Relaxed structures: CoLa on amorphous SiO2

The learned potential PET-MAD made the oxide and the electrode by melting and quenching. DFT then relaxed the atoms toward forces of 0.1 eV/Å.

A periodic stack of oxide and electrode (Co25La25O68Si34), relaxed in r2SCAN:
152
Lattice="10.5 0 0 0 10.5 0 0 0 25.9969" pbc="T T T"
O 4.981 0.029 0.035
O 1.676 6.118 0.051
Si 2.081 7.701 0.122
O 3.67 8.087 0.053
O 6.279 8.278 0.439
O 8.6 9.57 0.513
Si 2.657 3.021 0.665
Si 4.841 9.035 0.668
O 6.464 2.037 0.884
Si 7.808 2.873 1.247
Si 7.618 8.556 1.317
O 1.493 8.56 1.379
O 1.883 1.91 1.539
O 3.172 4.191 1.657
O 8.471 7.227 1.758
O 8.886 1.796 1.875
O 7.37 4.046 2.302
O 4.583 9.163 2.265
O 7.094 9.026 2.789
Si 1.314 9.29 2.833
O 10.293 9.979 2.805
Si 9.566 0.946 3.103
Si 1.845 1.662 3.137
O 2.244 0.08 3.262
Si 3.396 4.246 3.253
Si 8.594 6.836 3.316
Si 5.611 9.123 3.533
Si 6.45 3.76 3.612
O 4.97 4.401 3.569
O 9.671 5.598 3.605
O 0.315 1.839 3.681
O 6.327 2.175 3.656
O 2.806 2.799 3.843
O 2.655 5.571 3.792
O 1.7 8.109 3.897
O 7.219 6.467 4.12
O 8.452 0.734 4.278
O 5.767 10.46 4.388
O 9.402 7.775 4.471
O 5.095 8.105 4.641
Si 6.88 1.074 4.697
Si 2.262 6.821 4.742
O 7.193 4.122 5.008
Si 9.981 6.32 5.066
Si 7.305 5.657 5.569
O 0.96 6.312 5.631
O 3.316 7.085 5.907
O 8.898 5.752 6.139
O 6.736 1.409 6.24
Si 4.393 8.447 6.209
La 10.431 9.997 6.567
O 6.425 5.886 6.831
La 3.939 1.452 6.894
Co 3.231 9.956 7.414
La 8.348 2.942 7.504
La 6.748 10.14 8.134
Co 5.151 8.467 8.306
La 2.367 7.151 8.38
Co 9.119 1.266 8.656
Co 9.732 9.484 8.685
La 5.295 4.984 8.848
La 8.188 6.843 8.794
Co 1.562 9.376 8.974
La 1.263 1.59 9.662
Co 4.717 2.041 9.652
Co 3.167 3.698 9.842
Co 8.075 5.012 10.195
Co 4.593 7.291 10.201
Co 9.197 2.978 10.392
La 3.923 10.099 10.488
Co 8.995 0.388 10.751
La 6.786 2.144 10.988
La 0.462 4.967 10.979
Co 2.429 7.77 10.971
Co 3.087 5.547 11.167
La 0.015 9.014 11.514
La 7.083 8.692 11.684
Co 8.243 6.645 11.924
Co 10.207 2.003 12.191
La 3.43 2.81 12.445
La 5.407 5.874 12.444
Co 8.395 0.85 12.94
Co 1.697 1.059 13.309
La 8.387 4.119 13.438
La 3.115 8.33 13.363
Co 0.663 3.172 13.976
Co 6.534 1.716 14.08
Co 5.168 8.507 14.14
Co 7.145 9.963 14.346
La 1.42 5.33 14.472
La 10.454 0.408 14.687
Co 5.09 3.437 14.828
La 7.897 7.867 14.978
Co 2.745 2.785 15.193
La 4.286 0.47 15.258
Co 9.925 3.515 15.865
La 5.287 5.088 16.229
Co 8.474 5.282 16.21
La 7.557 1.962 16.287
La 1.545 2.778 17.1
La 9.475 5.618 18.008
O 3.15 9.938 19.618
O 3.179 2.269 19.723
O 4.561 4.768 19.66
O 4.804 7.572 19.833
O 7.731 0.563 19.88
O 5.692 2.448 20.205
O 9.802 9.282 20.218
Si 4.339 9.06 20.347
Si 2.792 0.834 20.431
Si 4.305 3.298 20.378
O 5.471 10.234 20.377
O 1.187 0.785 20.618
Si 4.812 6.116 20.61
Si 6.371 1.057 20.651
Si 8.463 9.996 20.875
Si 0.232 10.169 21.275
O 6.162 5.785 21.52
O 7.405 9.008 21.62
O 3.564 6.13 21.656
O 3.569 0.845 21.883
O 3.818 3.596 21.909
O 3.832 8.806 21.878
O 9.4 0.344 21.953
O 6.903 1.291 22.169
O 0.992 9.282 22.377
Si 3.558 4.96 22.787
Si 3.937 10.084 22.878
Si 6.746 8.905 23.125
Si 6.223 5.918 23.179
O 8.293 3.163 23.411
O 6.063 7.496 23.415
O 5.492 9.957 23.399
Si 7.33 1.873 23.616
O 2.18 5.06 23.608
O 4.881 5.168 23.733
O 7.557 5.475 23.997
Si 1.265 9.515 23.958
O 2.772 10.177 24.024
O 8.061 9.007 24.062
O 5.905 2.087 24.368
Si 8.631 4.34 24.492
O 10.151 4.955 24.495
O 8.166 0.961 24.664
O 1.392 8.122 24.72
O 10.476 10.23 24.659
Si 1.233 4.987 24.934
Si 8.881 10.061 24.974
O 1.576 3.564 25.61
Si 5.333 1.608 25.814
O 3.941 2.401 25.937
O 8.376 3.701 25.967

A periodic stack of oxide and electrode (Co25La25O68Si34), relaxed in r2SCAN:
152
Lattice="10.5 0 0 0 10.5 0 0 0 26.5711" pbc="T T T"
O 3.312 0.749 0.091
O 0.926 6.485 0.308
O 2.39 4.295 0.534
O 4.955 9.291 0.801
Si 6.391 8.575 0.912
O 7.559 9.668 1.134
O 9.765 8.308 1.305
Si 3.966 10.448 1.313
Si 0.21 7.045 1.668
O 9.717 0.478 1.813
O 1.361 2.107 1.828
Si 2.229 3.494 1.944
Si 8.949 9.561 1.953
O 2.738 9.704 2.06
O 6.321 7.528 2.152
O 4.831 0.928 2.263
O 9.857 5.811 2.313
Si 10.469 1.682 2.586
O 3.666 3.205 2.579
O 9.669 3.111 2.72
O 1.257 7.62 2.777
O 1.436 4.432 3.006
O 3.807 7.415 2.985
Si 2.584 8.479 3.105
Si 10.328 4.53 3.202
Si 4.472 2.046 3.379
Si 5.346 7.678 3.443
O 8.591 9.266 3.493
O 5.736 2.783 4.041
O 0.24 1.102 4.074
O 5.42 9.111 4.236
O 3.501 1.307 4.469
O 2.575 9.173 4.577
O 10.067 4.778 4.781
O 5.758 6.819 4.771
O 7.497 4.695 4.889
O 8.937 7.092 4.907
Si 8.718 8.692 4.991
Si 6.535 3.43 5.324
Si 3.041 0.031 5.386
Si 8.766 5.558 5.439
Si 0.098 0.554 5.592
Si 5.79 8.323 5.748
O 9.926 9.562 5.67
O 7.438 2.223 5.898
O 7.391 8.879 5.907
O 1.626 0.451 6.15
O 9.868 1.629 6.546
O 5.488 3.933 6.453
O 4.009 10.354 6.639
La 3.961 5.885 6.732
O 8.935 5.513 7.034
Si 8.285 1.818 7.319
La 4.055 2.208 7.729
La 0.232 3.884 7.714
Co 2.667 5.83 8.403
La 2.439 9.069 8.387
La 6.436 9.823 8.474
La 7.168 4.508 8.765
La 9.441 7.273 9.015
Co 3.173 3.563 9.236
Co 1.659 7.108 10.049
Co 5.106 1.794 10.11
Co 4.6 10.041 10.103
Co 8.815 4.898 10.31
La 8.556 1.772 10.392
La 5.023 6.934 10.402
Co 9.192 9.936 10.717
La 2.155 1.195 11.034
La 1.181 4.821 11.011
Co 0.751 9.098 11.006
Co 3.05 8.741 11.123
Co 6.655 0.321 11.232
Co 7.537 8.451 11.354
Co 7.299 6.259 11.489
La 4.907 3.31 11.956
La 9.983 7.593 12.573
Co 8.112 10.112 12.912
Co 2.04 9.685 12.99
La 5.033 9.768 12.997
Co 5.886 5.675 13.134
La 8.546 4.12 13.218
Co 7.06 1.66 13.325
La 3.165 6.824 13.44
Co 1.486 3.23 13.569
La 10.111 0.501 13.657
Co 2.582 1.327 14.024
Co 6.113 3.699 14.345
Co 0.985 5.217 14.434
Co 4.873 1.625 14.488
La 7.197 7.512 14.684
Co 9.483 5.811 15.192
Co 5.331 5.876 15.507
La 3.758 3.754 15.736
La 6.657 0.721 15.775
Co 4.271 8.049 15.882
La 2.728 10.366 15.855
Co 2.471 6.171 16.003
La 0.412 3.535 16.199
La 7.228 4.578 16.526
La 0.546 7.406 16.523
La 4.469 7.45 17.944
O 10.232 3.646 19.036
O 1.98 2.665 20.045
O 8.024 4.809 20.107
O 4.464 1.44 20.224
Si 0.375 2.593 20.203
O 5.515 6.24 20.215
O 10.395 1.047 20.275
Si 9.642 4.639 20.265
O 10.133 8.789 20.349
O 10.239 6.124 20.618
Si 3.427 2.639 20.741
O 4.115 4.088 20.744
Si 7.042 5.905 20.827
O 7.92 7.255 20.951
Si 9.536 7.497 21.16
Si 10.29 10.205 21.189
O 10.227 3.565 21.372
Si 4.808 5.34 21.474
Si 4.435 0.789 21.745
O 3.731 9.834 21.875
O 6.323 5.161 22.124
O 1.101 10.081 22.146
O 8.909 10.232 22.076
O 3.361 1.97 22.246
O 3.749 5.944 22.511
O 5.82 0.861 22.571
O 9.688 7.882 22.759
Si 2.456 9.587 22.884
O 2.384 8.022 23.289
Si 8.765 9.142 23.306
O 7.317 8.455 23.56
O 10.06 2.107 23.702
Si 3.401 6.868 23.812
Si 5.958 0.966 24.201
O 4.811 7.56 24.232
O 2.762 10.421 24.227
O 7.443 1.536 24.564
O 9.204 10.083 24.578
Si 9.047 1.227 24.7
O 4.662 1.802 24.728
Si 6.11 8.428 24.653
O 5.74 9.993 24.829
O 1.965 2.25 25.021
Si 0.419 2.719 25.004
O 2.684 5.969 24.971
Si 3.183 1.199 25.132
O 0.533 4.331 25.267
O 9.838 1.907 25.999
Si 1.639 5.282 26.042
O 6.64 7.834 26.062

A periodic stack of oxide and electrode (Co25La25O68Si34), relaxed in r2SCAN:
152
Lattice="10.5 0 0 0 10.5 0 0 0 26.1597" pbc="T T T"
O 0.532 2.983 0.077
Si 1.391 10.454 0.085
O 1.244 6.416 0.276
Si 0.146 7.62 0.299
O 0.935 8.995 0.528
O 3.65 5.395 0.903
Si 3.755 3.761 1.011
O 6.13 9.216 1.226
O 1.47 0.911 1.377
Si 1.077 2.478 1.546
O 9.541 7.534 1.453
O 5.128 3.151 1.593
O 2.452 3.278 1.857
O 6.868 1.063 2.249
Si 6.676 9.946 2.587
Si 6.006 2.382 2.728
O 10.421 2.628 2.668
Si 9.23 7.986 2.979
O 8.106 9.201 2.985
O 6.909 3.56 3.41
O 8.609 6.641 3.656
O 5.513 9.829 3.721
O 0.152 8.213 3.751
O 5.023 1.846 3.862
Si 10.182 2.919 4.264
O 10.312 4.547 4.37
Si 4.809 0.464 4.729
O 4.278 5.571 4.747
Si 9.308 5.741 4.811
O 3.158 0.501 4.892
O 8.681 2.617 4.939
O 0.841 2.071 5.01
Si 7.339 3.647 4.98
Si 0.718 7.891 5.302
O 3.24 3.061 5.443
O 2.203 7.146 5.382
O 7.993 5.056 5.514
Si 2.333 1.7 5.655
Si 4.326 4.211 5.67
O 5.896 3.649 5.845
O 10.111 6.728 5.802
Si 3.636 6.574 5.958
O 5.545 0.448 6.129
O 0.568 9.239 6.094
O 4.622 7.545 6.733
O 3.666 5.101 6.96
O 2.03 1.414 7.199
La 7.173 7.435 7.283
La 10.355 0.131 7.719
La 6.452 0.751 8.256
La 1.515 4.747 8.546
Si 1.031 7.756 8.785
La 5.402 4.306 9.098
La 3.997 8.062 9.419
Co 8.373 9.569 9.44
Co 7.099 7.361 9.468
Co 9.463 7.543 9.543
La 2.763 1.362 9.573
Co 8.674 1.164 10.189
La 9.055 4.179 10.313
Co 0.268 2.134 10.585
Co 1.144 6.516 10.609
Co 4.834 1.067 10.732
Co 1.964 3.944 10.688
Co 3.409 5.76 10.84
Co 5.938 5.787 10.839
Co 6.822 2.234 10.858
Co 4.512 3.653 11.216
La 0.337 9.346 11.226
La 6.608 9.697 11.557
Co 2.644 7.728 11.989
Co 3.593 9.843 11.991
Co 7.004 4.057 12.192
La 8.385 6.837 12.185
La 2.186 1.751 12.809
La 1.175 5.245 13.05
La 9.092 1.682 13.138
La 4.742 6.371 13.109
La 5.334 2.562 13.612
Co 8.65 4.856 13.687
La 3.88 9.642 14.31
Co 7.558 8.48 14.494
Co 7.692 3.022 14.652
La 0.132 8.443 14.704
Co 9.521 6.551 14.863
Co 0.46 0.694 15.199
Co 3.079 4.254 15.165
Co 2.701 1.964 15.268
La 7.605 10.072 15.938
La 10.352 3.675 16.14
La 6.837 5.402 16.224
Co 9.014 1.788 16.506
La 2.893 5.975 16.484
Co 7.164 3.33 16.929
La 1.359 0.247 17.15
La 4.438 2.564 17.213
Si 9.342 1.976 18.629
O 6.309 3.526 18.87
Co 4.744 4.845 18.912
O 10.13 3.564 18.951
O 0.067 0.905 19.448
O 0.297 8.682 19.659
O 0.811 5.89 19.832
O 8.25 1.989 19.913
O 5.661 1.207 19.963
Si 6.726 2.502 20.024
Si 10.463 4.476 20.205
Si 0.093 10.147 20.445
Si 0.756 7.384 20.529
La 3.696 5.292 20.572
O 3.987 9.808 21.007
O 9.214 4.986 21.147
O 2.291 7.729 21.057
Si 5.253 0.294 21.247
O 0.94 3.632 21.228
O 9.183 10.038 21.185
O 1.375 10.15 21.492
O 6.519 3.115 21.555
Si 2.675 9.2 21.745
O 6.551 9.908 21.651
O 10.278 7.258 21.819
Si 8.037 10.052 22.287
O 4.846 1.33 22.449
Si 9.598 5.911 22.444
Si 5.659 2.688 22.856
Si 0.826 3.648 22.854
O 8.124 0.912 23.147
O 4.702 3.966 23.201
O 0.261 5.117 23.26
O 8.287 8.832 23.277
O 3.013 8.918 23.301
O 2.295 3.317 23.381
O 8.371 6.28 23.426
O 10.393 2.564 23.569
Si 3.446 4.015 24.242
O 6.387 2.392 24.269
Si 8.423 7.648 24.329
Si 7.584 1.364 24.607
O 2.999 5.531 24.552
Si 3.572 9.079 24.822
O 5.155 9.332 24.82
O 9.871 7.645 25.04
Si 10.258 2.098 25.114
O 0.31 0.577 25.205
O 8.688 2.178 25.442
O 7.24 7.853 25.411
O 7.27 0.06 25.485
O 2.828 10.332 25.511
O 3.686 3.225 25.623
O 3.369 7.762 25.733
Si 6.435 9.22 25.805
Si 2.801 6.284 25.991

A periodic stack of oxide and electrode (Co25La25O68Si34), relaxed in r2SCAN:
152
Lattice="10.5 0 0 0 10.5 0 0 0 26.4034" pbc="T T T"
Si 7.88 4.291 0.108
O 6.542 5.192 0.145
O 3.893 8.933 0.202
Si 5.056 5.589 0.649
O 0.546 3.141 0.698
O 9.171 5.038 0.747
O 8.476 9.043 0.911
O 3.097 2.417 0.983
O 7.676 2.956 1.002
Si 0.002 4.459 1.461
O 1.166 5.584 1.453
O 5.029 6.967 1.488
O 4.54 4.476 1.685
Si 4 8.197 1.67
O 5.48 2.061 2.044
Si 4.147 2.971 2.058
O 2.529 7.705 2.152
Si 9.371 8.975 2.247
O 10.343 7.682 2.304
O 10.354 10.266 2.296
Si 6.968 2.577 2.396
Si 1.213 6.843 2.479
O 4.595 9.167 2.801
O 10.192 4.168 3.044
O 7.822 1.433 3.167
O 1.32 1.653 3.266
O 6.87 3.868 3.421
O 3.528 2.988 3.55
O 8.377 9.122 3.496
Si 0.495 0.324 3.653
O 1.207 6.144 3.975
Si 2.27 2.39 4.348
Si 0.397 4.761 4.389
Si 4.939 9.454 4.354
O 1.433 9.757 4.4
O 5.161 0.555 4.493
Si 8.392 1.359 4.688
O 8.246 6.843 4.656
O 9.861 0.739 4.766
Si 7.88 8.402 4.86
O 6.236 8.632 4.899
O 1.463 3.665 4.989
Si 7.046 3.735 5.033
O 8.442 2.889 5.248
O 3.704 9.152 5.363
O 2.638 1.315 5.519
O 5.804 2.857 5.627
O 9.908 5.098 5.615
O 7.341 0.702 5.736
Si 5.772 1.234 5.836
Si 2.352 10.06 5.793
O 7.22 4.992 6.003
Si 8.564 6.087 6.111
O 8.582 8.949 6.204
O 5.133 0.831 7.235
La 1.39 6.658 7.174
Co 8.944 7.276 7.827
La 10.24 10.044 7.822
La 3.028 2.737 7.909
La 6.769 9.202 7.93
La 9.092 3.401 8.084
La 5.912 5.793 8.401
Co 0.549 7.454 9.07
La 3.228 9.371 9.072
Co 10.386 1.933 9.348
Co 9.138 5.813 9.434
Co 3.1 5.955 9.422
Co 2.248 1.659 9.629
Co 8.467 0.444 9.676
La 5.791 1.612 9.687
Co 4.827 4.434 10.149
Co 7.403 4.541 10.204
Co 4.48 7.824 10.228
La 1.2 4.57 10.334
Co 6.346 9.35 10.269
Co 8.453 2.455 10.798
La 8.639 8.052 10.833
La 0.579 0.899 11.746
Co 6.336 3.075 11.732
La 1.408 7.555 11.697
Co 3.666 6.062 11.773
La 6.11 6.181 12.162
La 3.667 3.057 12.252
La 7.834 0.47 12.469
La 9.181 4.304 12.577
La 4.576 9.438 12.7
Co 2.004 5.152 13.33
Co 9.811 8.98 13.661
Co 3.102 7.155 13.93
Co 1.772 9.188 13.893
Co 0.516 3.553 14.174
Co 7.554 8.067 14.162
Co 4.508 5.274 14.311
La 6.349 2.887 14.565
Co 9.26 1.772 14.699
Co 7.099 5.798 14.867
La 10.331 6.961 14.877
Co 5.314 7.486 14.925
La 1.202 0.463 15.151
Co 8.886 4.269 15.304
La 2.683 4.456 15.679
La 7.656 9.658 15.706
La 3.742 8.455 16.142
La 9.489 2.847 16.9
La 6.602 5.751 16.964
O 5.424 4.334 19.239
O 3.065 2.566 20.138
O 7.973 3.388 20.151
O 0.276 3.571 20.325
Si 4.187 3.804 20.288
Si 6.581 4.226 20.494
O 2.91 4.842 20.594
Si 1.867 3.544 20.81
Si 9.36 2.96 20.974
O 6.981 5.707 21.04
O 9.605 1.353 21.07
O 8.998 7.397 21.209
O 0.487 9.512 21.187
O 5.386 3.553 21.431
Si 10.221 0.229 22.049
Si 10.047 8.384 21.954
Si 7.78 6.693 22.053
O 1.723 3.198 22.39
O 8.997 3.421 22.473
O 6.864 7.863 22.715
O 9.179 9.611 22.672
O 0.383 7.481 23.008
O 0.505 0.867 23.33
O 8.407 5.839 23.273
O 2.687 5.302 23.524
Si 1.659 4.075 23.739
Si 9.079 4.439 23.719
O 0.149 4.585 24.043
Si 6.501 8.653 24.083
O 5.154 9.63 24.09
O 3.482 7.684 24.215
Si 0.608 7.8 24.592
O 1.331 9.249 24.678
Si 0.684 0.215 24.828
Si 2.947 6.278 24.771
O 7.63 9.499 24.807
O 8.253 3.884 24.986
O 2.213 3.364 25.064
Si 4.465 8.563 25.135
O 5.854 7.653 25.224
O 9.674 7.92 25.32
O 1.479 6.681 25.356
O 9.769 0.085 25.585
O 1.625 1.037 25.812
Si 8.872 9.259 25.771
O 3.95 5.66 25.863
Si 1.857 2.512 26.383

A periodic stack of oxide and electrode (Co25La25O68Si34), relaxed in r2SCAN:
152
Lattice="10.5 0 0 0 10.5 0 0 0 26.247" pbc="T T T"
Si 1.334 6.126 0.164
O 2.016 1.819 0.31
Si 1.064 3.159 0.368
O 7.942 9.848 0.701
O 1.563 4.634 0.769
O 5.251 8.132 0.777
O 1.589 9.754 0.869
Si 6.19 5.111 1.321
O 0.927 7.209 1.315
O 10.352 2.89 1.435
O 4.693 5.719 1.515
O 7.361 6.291 1.474
Si 1.694 8.513 1.913
Si 4.635 7.286 2.007
O 3.162 7.932 2.3
Si 8.171 10.073 2.273
O 9.719 0.083 2.441
O 7.134 0.734 2.738
O 6.751 4.351 2.676
O 9.369 5.028 2.777
Si 10.135 3.628 2.855
Si 7.854 5.599 2.901
O 7.901 8.785 3.222
O 5.417 7.27 3.414
O 1.108 9.095 3.352
O 1.124 3.863 3.495
Si 0.366 0.045 3.574
O 1.52 1.233 3.581
O 9.362 2.613 3.867
Si 6.157 0.506 4.005
O 4.923 1.54 4.026
O 7.661 6.514 4.189
Si 6.704 8.064 4.197
O 5.66 9.503 4.161
Si 1.752 2.666 4.376
O 3.192 3.13 4.89
O 10.06 0.32 5.011
Si 9.743 1.928 5.286
O 7.009 0.806 5.391
Si 4.508 2.303 5.413
La 2.955 7.383 5.456
O 0.744 2.514 5.708
O 5.92 3.137 5.843
O 6.792 8.072 5.842
Si 7.07 2.078 6.419
O 8.676 2.451 6.37
O 4.123 1.344 6.629
La 9.533 7.992 6.73
La 6.316 5.742 6.915
La 5.596 9.703 7.319
Co 3.341 6.517 7.42
La 0.92 4.544 7.728
La 1.876 0.785 7.75
O 6.714 1.591 7.876
Co 0.892 7.672 7.915
Si 2.931 8.688 8.086
Co 7.947 5.786 8.255
Co 3.728 4.735 8.946
Co 9.823 6.53 9.194
La 4.804 2.208 9.377
La 8.587 1.522 9.568
Co 1.968 3.357 9.571
Co 3.571 10.094 9.813
Co 0.161 1.937 9.931
La 7.753 8.48 9.979
La 2.77 6.548 10.211
Co 5.763 9.915 10.253
Co 2.216 1.279 10.716
La 6.268 5.113 10.711
La 0.909 9.368 10.813
La 10.02 4.947 10.9
Co 4.268 0.729 11.917
Co 6.894 0.67 11.888
Co 7.528 2.913 12.232
La 2.838 3.675 12.23
La 5.027 8.39 12.351
Co 8.271 9.426 12.417
Co 5.432 2.558 12.729
La 9.953 1.706 12.8
Co 2.115 0.717 12.969
Co 6.242 5.012 13.029
Co 1.806 6.644 13.031
Co 8.704 4.653 13.175
La 8.775 7.442 13.298
Co 3.971 5.993 13.63
Co 3.942 10.069 13.944
Co 0.278 4.941 13.982
La 6.446 0.573 14.357
Co 4.688 3.862 14.444
La 1.756 8.521 14.378
La 2.707 1.677 15.054
La 7.547 3.969 15.202
La 5.025 6.78 15.481
La 1.739 5.129 15.561
Co 4.222 9.716 16.167
Co 4.497 3.722 16.634
La 4.548 0.119 17.957
La 4.272 4.098 18.62
O 9.425 4.323 18.906
O 1.411 5.553 19.243
O 1.476 2.875 19.344
Si 0.482 4.186 19.52
O 2.635 0.393 20.273
O 2.661 8.05 20.387
Si 8.848 4.596 20.467
Si 2.061 6.485 20.496
Si 1.718 1.785 20.588
O 9.756 8.62 20.625
O 0.225 1.041 20.714
O 8.739 6.194 20.733
O 7.495 3.859 20.983
O 3.183 5.377 21.029
O 10.322 4.102 21.06
Si 2.506 9.498 21.204
Si 10.195 10.075 21.286
O 0.81 6.643 21.494
Si 9.787 7.205 21.465
O 2.45 2.806 21.743
O 4.969 3.612 21.887
O 1.077 9.579 22.013
O 8.788 10.388 22.007
Si 3.414 4.129 22.105
Si 6.55 3.327 22.227
O 3.559 9.742 22.417
O 6.895 1.745 22.476
O 9.387 7.232 23.031
Si 8.184 0.938 23.054
O 9.401 1.981 23.356
O 3.241 4.942 23.538
O 6.9 4.118 23.579
O 2.704 7.692 23.64
Si 3.118 9.271 23.913
Si 3.407 6.375 24.324
O 7.915 0.152 24.443
O 4.964 6.739 24.623
Si 9.431 6.882 24.611
O 2.041 10.275 24.623
Si 9.744 2.25 24.906
O 4.392 9.303 24.895
Si 7.537 4.335 25.045
O 8.326 5.747 24.971
O 6.856 8.406 24.979
O 0.471 3.283 25.104
O 0.305 6.235 25.178
O 9.331 8.359 25.302
Si 5.36 8.117 25.411
Si 8.062 9.364 25.43
O 8.433 3.037 25.48
O 10.325 0.852 25.609
O 2.793 6.426 25.817
Si 1.38 0.403 25.974
O 6.34 4.384 26.144

A periodic stack of oxide and electrode (Co25La25O68Si34), relaxed in r2SCAN:
152
Lattice="10.5 0 0 0 10.5 0 0 0 24.8866" pbc="T T T"
Si 6.85 4.5 0.019
Si 4.063 5.612 0.006
O 3.226 4.26 0.324
O 9.441 2.552 0.364
O 5.592 5.392 0.41
O 5.582 9.435 0.522
Si 0.533 6.747 0.555
O 9.417 6.88 0.561
Si 4.175 10.278 0.566
O 8.061 10.208 0.654
O 0.866 5.187 0.804
O 3.528 6.823 0.905
O 7.914 4.727 1.228
O 1.325 2.641 1.302
Si 1.971 4.136 1.346
O 3.092 9.369 1.314
O 4.225 1.175 1.373
Si 10.294 2.258 1.732
Si 8.519 6.158 1.695
O 1.211 7.641 1.722
Si 2.805 7.883 1.874
O 7.263 7.129 2.046
O 10.012 0.673 2.087
Si 8.503 0.066 2.183
O 7.597 1.248 2.811
Si 4.302 1.717 2.88
O 2.466 4.505 2.853
O 5.494 2.877 2.994
O 9.892 3.16 2.998
O 9.529 6.077 2.958
O 8.292 9.27 3.148
O 3.288 7.727 3.392
Si 7.239 8.033 3.385
O 2.904 2.087 3.574
O 5.176 0.684 3.84
Si 6.458 1.778 3.812
O 5.775 8.532 3.783
Si 2.548 3.586 4.218
Si 9.298 6.232 4.556
O 7.818 7.05 4.585
Si 4.406 7.99 4.557
Si 9.97 3.17 4.697
O 1.092 3.618 4.942
O 9.122 4.687 5.088
O 6.821 2.204 5.29
O 3.651 3.884 5.331
O 4.85 6.707 5.4
O 10.254 7.066 5.512
O 3.76 9.027 5.622
La 6.003 4.654 5.771
La 4.697 0.588 6.574
La 1.325 8.649 6.737
La 8.064 8.314 6.977
La 8.53 1.913 7.238
La 2.738 3.642 7.706
La 9.912 5.278 7.771
La 4.664 7.513 7.773
Co 6.09 4.714 8.124
Co 7.539 6.534 8.335
Co 7.78 0.142 8.52
Co 9.947 9.926 8.564
Co 5.561 10.056 8.608
Co 3.149 0.245 8.732
Co 1.036 0.945 8.693
Si 1.973 6.482 8.884
Co 10.267 7.55 8.927
Co 4.106 5.12 9.307
Co 0.475 3.027 9.383
La 5.562 1.966 10.069
Co 2.062 4.631 10.354
La 7.67 8.867 10.618
La 1.226 9.224 10.559
Co 4.321 9.98 10.55
La 7.052 5.19 10.77
La 9.181 1.945 10.904
La 4.122 7.26 11.246
La 2.191 1.964 11.306
La 0.215 5.739 11.431
Co 4.192 4.094 11.588
Co 6.996 0.952 12.488
Co 6.388 3.324 12.497
Co 5.449 9.868 12.459
Co 3.113 10.135 12.611
Co 6.284 7.852 12.941
Co 8.319 6.891 13.066
Co 10.14 8.18 13.15
Co 8.633 4.597 13.293
Co 1.943 7.991 13.328
La 2.961 4.897 13.409
Co 8.226 2.372 13.776
Co 0.012 3.356 13.775
La 4.662 1.735 13.946
La 0.81 0.285 14.195
La 7.83 9.677 14.291
La 6.455 5.176 14.424
La 3.751 8.418 14.694
La 10.366 6.431 15.012
Co 1.625 3.172 15.297
La 9.069 2.793 15.861
La 2.734 3.44 17.001
O 7.732 9.521 18.763
O 9.599 0.935 18.983
O 2.001 1.278 19.197
O 6.958 6.694 19.228
O 7.141 1.692 19.454
O 4.573 2.024 19.525
Si 8.147 0.418 19.584
O 1.707 4.987 19.682
Si 7.324 8.209 19.697
Si 0.445 1.324 19.809
O 6.078 4.183 19.785
Si 5.98 2.595 20.155
Si 3.248 1.496 20.293
O 0.264 2.844 20.404
Si 6.76 5.529 20.409
Si 1.512 3.784 20.849
O 3.421 6.62 20.843
O 8.512 8.047 20.843
O 6.312 8.896 20.817
Si 1.907 6.105 20.922
O 0.527 0.228 20.965
O 8.156 4.992 21.064
O 8.21 0.082 21.197
O 3.622 0.245 21.235
O 2.731 2.765 21.171
O 0.961 7.364 21.273
O 5.862 6.272 21.552
O 5.941 2.464 21.785
Si 7.677 9.133 21.779
O 1.562 4.916 22.025
Si 4.449 6.887 22.07
O 4.267 8.454 22.5
Si 0.477 10.368 22.52
Si 8.793 5.073 22.567
Si 3.452 9.851 22.588
O 9.467 6.496 22.719
Si 0.133 7.568 22.675
O 9.992 9.089 22.772
O 1.874 9.641 22.826
O 8.24 2.084 22.927
O 9.876 3.913 22.985
Si 6.665 2.092 23.194
O 0.168 1.237 23.329
O 3.99 5.998 23.33
O 7.377 8.857 23.341
O 6.323 0.596 23.623
O 7.537 5.043 23.559
Si 9.617 2.446 23.653
O 3.82 0.16 23.928
O 1.044 7.272 23.989
O 6.338 3.015 24.491
Si 6.865 9.869 24.517
